Relaxed structures from a DFT study of EtNH2 adsorbed on Ru(0001), with a quarter layer of O in hcp hollows (2×2)

They can include metastable forms and reference structures, such as a clean host or a free molecule. Learned potentials proposed many of the starting structures, and made any amorphous part.

A slab (C2H7NO4Ru64), relaxed in r2SCAN+rVV10 with the first 32 atoms held:
78
Lattice="10.788 0 0 -5.394 9.3427 0 0 0 28" pbc="T T F"
Ru 0 1.557 5
Ru 2.697 1.557 5
Ru 5.394 1.557 5
Ru 8.091 1.557 5
Ru -1.349 3.893 5
Ru 1.349 3.893 5
Ru 4.045 3.893 5
Ru 6.743 3.893 5
Ru -2.697 6.229 5
Ru 0 6.229 5
Ru 2.697 6.229 5
Ru 5.394 6.229 5
Ru -4.045 8.564 5
Ru -1.349 8.564 5
Ru 1.349 8.564 5
Ru 4.045 8.564 5
Ru 1.349 0.779 7.126
Ru 4.045 0.779 7.126
Ru 6.743 0.779 7.126
Ru 9.44 0.779 7.126
Ru 0 3.114 7.126
Ru 2.697 3.114 7.126
Ru 5.394 3.114 7.126
Ru 8.091 3.114 7.126
Ru -1.349 5.45 7.126
Ru 1.349 5.45 7.126
Ru 4.045 5.45 7.126
Ru 6.743 5.45 7.126
Ru -2.697 7.786 7.126
Ru 0 7.786 7.126
Ru 2.697 7.786 7.126
Ru 5.394 7.786 7.126
Ru 0.007 1.552 9.214
Ru 5.403 1.552 9.214
Ru -2.691 6.226 9.213
Ru 2.705 6.226 9.213
Ru 2.704 1.534 9.275
Ru 8.099 1.526 9.272
Ru -1.324 3.905 9.268
Ru 1.331 3.903 9.265
Ru 4.069 3.899 9.274
Ru 6.717 3.907 9.269
Ru 0.001 6.202 9.268
Ru 5.399 6.2 9.273
Ru -4.019 8.575 9.274
Ru -1.373 8.58 9.269
Ru 1.38 8.573 9.271
Ru 4.022 8.578 9.27
Ru 2.691 3.119 11.329
Ru 8.09 3.112 11.265
Ru -0.016 3.202 11.342
Ru 1.264 5.422 11.34
Ru 0.002 7.788 11.265
Ru 5.393 7.787 11.268
Ru 1.43 0.722 11.357
Ru 3.979 0.725 11.355
Ru 6.839 0.724 11.361
Ru 9.371 0.737 11.369
Ru 5.408 3.199 11.354
Ru -1.265 5.402 11.361
Ru 4.136 5.409 11.357
Ru 6.667 5.407 11.363
Ru -2.698 7.873 11.363
Ru 2.7 7.866 11.368
O 5.419 1.542 12.485
O 0.024 1.569 12.512
O -2.689 6.224 12.495
O 2.698 6.203 12.512
N 2.482 3.252 13.514
H 1.593 2.794 13.716
H 2.336 4.246 13.689
H 4.449 3.236 14.213
H 3.631 1.686 14.284
C 3.504 2.754 14.466
C 3.11 3.033 15.904
H 2.999 4.105 16.081
H 2.167 2.543 16.158
H 3.876 2.658 16.584

A slab (C2H7NO4Ru64), relaxed in r2SCAN+rVV10 with the first 32 atoms held:
78
Lattice="10.788 0 0 -5.394 9.3427 0 0 0 28" pbc="T T F"
Ru 0 1.557 5
Ru 2.697 1.557 5
Ru 5.394 1.557 5
Ru 8.091 1.557 5
Ru -1.349 3.893 5
Ru 1.349 3.893 5
Ru 4.045 3.893 5
Ru 6.743 3.893 5
Ru -2.697 6.229 5
Ru 0 6.229 5
Ru 2.697 6.229 5
Ru 5.394 6.229 5
Ru -4.045 8.564 5
Ru -1.349 8.564 5
Ru 1.349 8.564 5
Ru 4.045 8.564 5
Ru 1.349 0.779 7.126
Ru 4.045 0.779 7.126
Ru 6.743 0.779 7.126
Ru 9.44 0.779 7.126
Ru 0 3.114 7.126
Ru 2.697 3.114 7.126
Ru 5.394 3.114 7.126
Ru 8.091 3.114 7.126
Ru -1.349 5.45 7.126
Ru 1.349 5.45 7.126
Ru 4.045 5.45 7.126
Ru 6.743 5.45 7.126
Ru -2.697 7.786 7.126
Ru 0 7.786 7.126
Ru 2.697 7.786 7.126
Ru 5.394 7.786 7.126
Ru 0.007 1.552 9.213
Ru 5.403 1.552 9.214
Ru -2.691 6.225 9.213
Ru 2.705 6.226 9.213
Ru 2.704 1.533 9.275
Ru 8.099 1.526 9.271
Ru -1.325 3.905 9.268
Ru 1.331 3.903 9.265
Ru 4.069 3.899 9.275
Ru 6.717 3.907 9.269
Ru 0.001 6.202 9.268
Ru 5.399 6.2 9.273
Ru -4.019 8.574 9.274
Ru -1.373 8.579 9.269
Ru 1.38 8.573 9.271
Ru 4.022 8.578 9.27
Ru 2.69 3.118 11.328
Ru 8.09 3.112 11.265
Ru -0.017 3.202 11.34
Ru 1.264 5.421 11.341
Ru 0.001 7.788 11.265
Ru 5.393 7.786 11.268
Ru 1.43 0.721 11.357
Ru 3.979 0.724 11.354
Ru 6.838 0.723 11.361
Ru 9.371 0.736 11.369
Ru 5.407 3.199 11.355
Ru -1.265 5.402 11.361
Ru 4.136 5.408 11.357
Ru 6.667 5.407 11.363
Ru -2.698 7.873 11.363
Ru 2.699 7.866 11.369
O 5.419 1.543 12.485
O 0.023 1.569 12.512
O -2.689 6.224 12.495
O 2.698 6.202 12.512
N 2.472 3.236 13.513
H 1.549 2.838 13.694
H 2.393 4.235 13.708
H 3.515 1.578 14.234
H 4.414 3.085 14.266
C 3.438 2.641 14.467
C 3.011 2.862 15.905
H 2.039 2.404 16.102
H 2.942 3.928 16.137
H 3.737 2.416 16.586

A slab (C2H7NO4Ru64), relaxed in r2SCAN+rVV10 with the first 32 atoms held:
78
Lattice="10.788 0 0 -5.394 9.3427 0 0 0 28" pbc="T T F"
Ru 0 1.557 5
Ru 2.697 1.557 5
Ru 5.394 1.557 5
Ru 8.091 1.557 5
Ru -1.349 3.893 5
Ru 1.349 3.893 5
Ru 4.045 3.893 5
Ru 6.743 3.893 5
Ru -2.697 6.229 5
Ru 0 6.229 5
Ru 2.697 6.229 5
Ru 5.394 6.229 5
Ru -4.045 8.564 5
Ru -1.349 8.564 5
Ru 1.349 8.564 5
Ru 4.045 8.564 5
Ru 1.349 0.779 7.126
Ru 4.045 0.779 7.126
Ru 6.743 0.779 7.126
Ru 9.44 0.779 7.126
Ru 0 3.114 7.126
Ru 2.697 3.114 7.126
Ru 5.394 3.114 7.126
Ru 8.091 3.114 7.126
Ru -1.349 5.45 7.126
Ru 1.349 5.45 7.126
Ru 4.045 5.45 7.126
Ru 6.743 5.45 7.126
Ru -2.697 7.786 7.126
Ru 0 7.786 7.126
Ru 2.697 7.786 7.126
Ru 5.394 7.786 7.126
Ru 0.008 1.553 9.215
Ru 5.401 1.554 9.215
Ru -2.69 6.225 9.215
Ru 2.704 6.225 9.215
Ru 2.702 1.527 9.273
Ru 8.096 1.522 9.266
Ru -1.318 3.904 9.265
Ru 1.323 3.908 9.269
Ru 4.074 3.903 9.274
Ru 6.714 3.91 9.264
Ru 0.005 6.199 9.274
Ru 5.399 6.199 9.274
Ru -4.017 8.575 9.273
Ru -1.374 8.579 9.27
Ru 1.377 8.575 9.274
Ru 4.021 8.578 9.27
Ru 2.695 3.114 11.267
Ru 8.09 3.116 11.273
Ru -0.001 7.786 11.267
Ru 5.395 7.787 11.267
Ru 1.432 0.731 11.368
Ru 3.97 0.736 11.366
Ru 6.824 0.725 11.359
Ru 9.369 0.728 11.357
Ru 0.007 3.203 11.354
Ru 5.388 3.201 11.357
Ru -1.261 5.407 11.358
Ru 1.273 5.407 11.364
Ru 4.131 5.401 11.365
Ru 6.665 5.413 11.359
Ru -2.697 7.874 11.366
Ru 2.697 7.873 11.365
O -0.001 1.557 12.509
O 5.407 1.555 12.499
O -2.686 6.221 12.503
O 2.704 6.224 12.496
H 8.158 3.237 13.13
C 8.257 3.026 14.292
H 8.119 1.946 14.358
H -0.504 2.843 14.386
H 6.168 3.502 14.469
H -1.065 4.383 14.692
H 7.251 4.876 14.741
N -1.262 3.393 14.772
C 7.119 3.805 14.909
H 7.091 3.619 15.984

A slab (C2H7NO4Ru64), relaxed in rev-vdW-DF2 with the first 32 atoms held:
78
Lattice="10.8452 0 0 -5.4226 9.3922 0 0 0 28.1484" pbc="T T F"
Ru 0 1.565 5.027
Ru 2.711 1.565 5.027
Ru 5.423 1.565 5.027
Ru 8.134 1.565 5.027
Ru -1.356 3.914 5.027
Ru 1.356 3.914 5.027
Ru 4.066 3.914 5.027
Ru 6.779 3.914 5.027
Ru -2.711 6.262 5.027
Ru 0 6.262 5.027
Ru 2.711 6.262 5.027
Ru 5.423 6.262 5.027
Ru -4.066 8.609 5.027
Ru -1.356 8.609 5.027
Ru 1.356 8.609 5.027
Ru 4.066 8.609 5.027
Ru 1.356 0.783 7.164
Ru 4.066 0.783 7.164
Ru 6.779 0.783 7.164
Ru 9.49 0.783 7.164
Ru 0 3.131 7.164
Ru 2.711 3.131 7.164
Ru 5.423 3.131 7.164
Ru 8.134 3.131 7.164
Ru -1.356 5.479 7.164
Ru 1.356 5.479 7.164
Ru 4.066 5.479 7.164
Ru 6.779 5.479 7.164
Ru -2.711 7.827 7.164
Ru 0 7.827 7.164
Ru 2.711 7.827 7.164
Ru 5.423 7.827 7.164
Ru 2.717 1.544 9.322
Ru 8.141 1.536 9.318
Ru 0.006 1.56 9.264
Ru 5.431 1.561 9.265
Ru -1.334 3.926 9.315
Ru 1.339 3.923 9.313
Ru 4.089 3.92 9.322
Ru 6.754 3.926 9.315
Ru 0.001 6.236 9.315
Ru 5.426 6.235 9.32
Ru -2.706 6.259 9.264
Ru 2.719 6.259 9.264
Ru -4.043 8.62 9.32
Ru -1.379 8.624 9.316
Ru 1.384 8.618 9.318
Ru 4.045 8.622 9.316
Ru 8.133 3.128 11.327
Ru 0.002 7.829 11.327
Ru 5.421 7.827 11.33
Ru 1.435 0.726 11.416
Ru 4.002 0.729 11.413
Ru 6.873 0.728 11.421
Ru 9.423 0.743 11.428
Ru 2.705 3.134 11.393
Ru -0.019 3.215 11.399
Ru 5.436 3.214 11.413
Ru -1.274 5.432 11.42
Ru 4.156 5.439 11.416
Ru 6.704 5.438 11.421
Ru 1.273 5.453 11.4
Ru -2.713 7.911 11.422
Ru 2.713 7.904 11.428
O 0.024 1.578 12.58
O 5.447 1.552 12.55
O 2.713 6.234 12.58
O -2.704 6.257 12.562
N 2.484 3.257 13.586
H 1.553 2.853 13.765
H 2.4 4.266 13.775
H 3.531 1.594 14.323
H 4.436 3.113 14.344
C 3.453 2.668 14.548
C 3.025 2.901 15.99
H 2.045 2.443 16.195
H 2.959 3.976 16.217
H 3.757 2.455 16.678

A slab (C2H7NO4Ru64), relaxed in vdW-DF2 with the first 32 atoms held:
78
Lattice="11.1785 0 0 -5.5893 9.6809 0 0 0 29.0136" pbc="T T F"
Ru 0 1.613 5.181
Ru 2.795 1.613 5.181
Ru 5.589 1.613 5.181
Ru 8.384 1.613 5.181
Ru -1.398 4.034 5.181
Ru 1.398 4.034 5.181
Ru 4.191 4.034 5.181
Ru 6.987 4.034 5.181
Ru -2.795 6.455 5.181
Ru 0 6.455 5.181
Ru 2.795 6.455 5.181
Ru 5.589 6.455 5.181
Ru -4.191 8.874 5.181
Ru -1.398 8.874 5.181
Ru 1.398 8.874 5.181
Ru 4.191 8.874 5.181
Ru 1.398 0.807 7.384
Ru 4.191 0.807 7.384
Ru 6.987 0.807 7.384
Ru 9.782 0.807 7.384
Ru 0 3.227 7.384
Ru 2.795 3.227 7.384
Ru 5.589 3.227 7.384
Ru 8.384 3.227 7.384
Ru -1.398 5.647 7.384
Ru 1.398 5.647 7.384
Ru 4.191 5.647 7.384
Ru 6.987 5.647 7.384
Ru -2.795 8.068 7.384
Ru 0 8.068 7.384
Ru 2.795 8.068 7.384
Ru 5.589 8.068 7.384
Ru 0.006 1.609 9.541
Ru 5.597 1.609 9.541
Ru -2.79 6.452 9.539
Ru 2.802 6.452 9.541
Ru 2.8 1.589 9.615
Ru 8.391 1.578 9.608
Ru -1.371 4.049 9.603
Ru 1.379 4.045 9.604
Ru 4.215 4.041 9.615
Ru 6.957 4.049 9.603
Ru 0 6.423 9.603
Ru 5.593 6.422 9.609
Ru -4.162 8.887 9.609
Ru -1.425 8.892 9.603
Ru 1.432 8.886 9.608
Ru 4.164 8.89 9.605
Ru 2.789 3.23 11.744
Ru 8.383 3.225 11.666
Ru 0.001 8.07 11.666
Ru 5.587 8.069 11.67
Ru 1.49 0.739 11.77
Ru 4.113 0.743 11.766
Ru 7.095 0.745 11.779
Ru 9.7 0.758 11.785
Ru -0.021 3.329 11.753
Ru 5.605 3.327 11.766
Ru -1.303 5.593 11.774
Ru 1.299 5.614 11.754
Ru 4.297 5.6 11.77
Ru 6.9 5.599 11.776
Ru -2.796 8.166 11.776
Ru 2.797 8.162 11.785
O 0.026 1.628 12.921
O 5.609 1.602 12.894
O -2.787 6.449 12.907
O 2.796 6.424 12.921
N 2.574 3.348 14.036
H 1.65 2.949 14.218
H 2.497 4.349 14.23
H 3.628 1.679 14.774
H 4.532 3.186 14.8
C 3.557 2.742 15.004
C 3.14 2.965 16.464
H 2.168 2.509 16.669
H 3.079 4.03 16.7
H 3.874 2.511 17.134
